Relaxed surfaces of MgMoN2 (P63/mmc)

Miller indices refer to the conventional cell with roughly a = 2.9 Å, c = 10.6 Å. A slab's termination, or an adsorbate's site, needn't be the most stable one. Unless it was free, the lattice is the bulk crystal's, which may come from another functional.

A (0001) slab with MoN2 beyond the crystal's formula (Mg2Mo3N6), relaxed in r2SCAN:
11
Lattice="2.9092 0 0 -1.4546 2.5194 0 0 0 27.686" pbc="T T F"
N 0 1.68 7.45
Mo 1.455 0.84 8.524
N 0 1.68 9.876
Mg 0 0 11.196
N 1.455 0.84 12.562
Mo 0 1.68 13.843
N 1.455 0.84 15.124
Mg 0 0 16.49
N 0 1.68 17.81
Mo 1.455 0.84 19.163
N 0 1.68 20.236

A (0001) slab with Mg beyond the crystal's formula (Mg3Mo2N4), relaxed in r2SCAN:
9
Lattice="2.9092 0 0 -1.4546 2.5194 0 0 0 25.1067" pbc="T T F"
Mg 0 0 7.271
N 1.455 0.84 8.613
Mo 0 1.68 9.916
N 1.455 0.84 11.209
Mg 0 0 12.553
N 0 1.68 13.897
Mo 1.455 0.84 15.191
N 0 1.68 16.493
Mg 0 0 17.835
